Relaxed surfaces of ScZr7Al6 (P-6m2)

Miller indices refer to the conventional cell with roughly a = 5.4 Å, c = 10.8 Å. A slab's termination, or an adsorbate's site, needn't be the most stable one. Unless it was free, the lattice is the bulk crystal's, which may come from another functional.

A (11-23) slab (60 Al, 10 Sc and 70 Zr atoms), relaxed in r2SCAN:
140
Lattice="9.435 0 0 0 27.0294 0 0 0 25.8474" pbc="T T F"
Zr 6.174 4.329 7.779
Zr 3.267 4.363 7.782
Zr 4.68 8.833 7.83
Zr 9.409 22.5 7.972
Al 2.256 7.234 8.074
Al 7.154 7.165 8.077
Al 4.713 14.275 8.2
Al 2.426 20.893 8.166
Al 6.982 21.002 8.192
Al 9.432 0.887 8.328
Zr 9.429 5.041 8.344
Zr 4.708 18.762 8.362
Zr 1.745 10.22 8.62
Sc 7.754 10.216 8.613
Sc 3.061 23.859 8.734
Zr 6.463 23.89 8.713
Zr 4.713 1.548 8.837
Zr 9.43 14.89 8.869
Al 2.426 13.241 9.058
Al 6.993 13.271 9.074
Al 4.722 6.413 9.23
Al 9.424 20.046 9.227
Al 7.131 26.842 9.171
Al 2.289 26.856 9.182
Zr 4.691 11.193 9.331
Zr 9.408 24.842 9.476
Zr 3.166 16.176 9.731
Zr 6.269 16.17 9.711
Zr 1.658 2.723 9.777
Zr 7.772 2.724 9.799
Zr 0.003 7.493 9.978
Zr 4.715 21.03 9.994
Al 0.012 12.323 10.083
Al 2.351 19.125 10.175
Al 7.066 19.119 10.167
Al 4.729 25.944 10.191
Al 2.341 5.611 10.273
Al 7.083 5.618 10.268
Zr 9.432 17.159 10.426
Zr 4.713 3.724 10.528
Sc 3.169 8.579 10.707
Zr 6.279 8.586 10.665
Zr 1.575 22.185 10.758
Sc 7.884 22.17 10.803
Zr 4.715 13.459 11.072
Al 2.375 11.542 11.221
Al 7.061 11.54 11.223
Zr 0 26.997 11.197
Al 0.007 4.787 11.326
Al 4.728 18.301 11.258
Al 2.356 25.115 11.342
Al 7.079 25.115 11.335
Zr 0.018 9.619 11.416
Zr 4.732 23.173 11.494
Zr 1.554 14.511 11.727
Zr 7.883 14.513 11.73
Zr 3.17 1.023 11.874
Zr 6.265 1.024 11.878
Zr 4.716 5.887 12.238
Zr 9.432 19.355 12.155
Al 4.729 10.724 12.319
Al 2.355 17.449 12.349
Al 7.077 17.462 12.328
Al 2.355 3.968 12.443
Al 0.013 24.282 12.445
Al 7.078 3.961 12.468
Zr 4.719 15.551 12.587
Zr 0.001 2.059 12.705
Zr 1.574 6.928 12.924
Sc 7.874 6.928 12.924
Sc 3.16 20.443 12.924
Zr 6.289 20.443 12.924
Zr 0.001 11.797 13.142
Zr 4.719 25.334 13.261
Al 2.355 9.888 13.404
Al 7.078 9.894 13.38
Al 0.013 16.603 13.402
Al 4.729 3.132 13.528
Al 2.355 23.436 13.498
Al 7.077 23.423 13.519
Zr 4.716 7.969 13.609
Zr 9.432 21.53 13.693
Zr 3.17 12.832 13.973
Zr 6.265 12.831 13.97
Zr 1.554 26.374 14.121
Zr 7.883 26.372 14.117
Zr 0.018 4.236 14.432
Zr 4.732 17.712 14.354
Al 0.007 9.069 14.521
Al 2.356 15.77 14.505
Al 7.079 15.77 14.512
Al 2.375 2.313 14.626
Al 7.061 2.315 14.625
Al 4.728 22.584 14.589
Zr 0 13.888 14.651
Zr 4.715 0.396 14.775
Sc 7.884 18.715 15.044
Sc 3.169 5.277 15.14
Zr 1.575 18.7 15.09
Zr 6.279 5.27 15.182
Zr 4.713 10.131 15.32
Zr 9.432 23.726 15.421
Al 2.341 8.245 15.575
Al 7.083 8.237 15.579
Al 4.729 14.941 15.656
Al 2.351 21.76 15.673
Al 7.066 21.766 15.68
Al 0.012 1.532 15.765
Zr 0.003 6.363 15.869
Zr 4.715 19.855 15.854
Zr 7.772 11.132 16.048
Zr 1.658 11.133 16.07
Zr 3.166 24.709 16.116
Zr 6.269 24.715 16.136
Zr 9.408 16.043 16.372
Zr 4.691 2.663 16.517
Al 4.722 7.443 16.617
Al 9.424 20.839 16.62
Al 2.289 14.029 16.665
Al 7.131 14.043 16.677
Al 2.426 0.615 16.789
Al 6.993 0.585 16.774
Zr 4.713 12.308 17.011
Zr 9.43 25.995 16.978
Sc 3.061 17.026 17.113
Zr 6.463 16.995 17.134
Zr 1.745 3.636 17.228
Sc 7.754 3.639 17.234
Zr 9.429 8.815 17.503
Al 9.432 12.969 17.519
Zr 4.708 22.123 17.486
Al 4.713 26.61 17.648
Al 6.982 19.883 17.656
Al 2.426 19.992 17.681
Al 2.256 6.622 17.773
Al 7.154 6.691 17.771
Zr 9.409 18.385 17.875
Zr 4.68 5.022 18.017
Zr 3.267 9.492 18.065
Zr 6.174 9.527 18.069
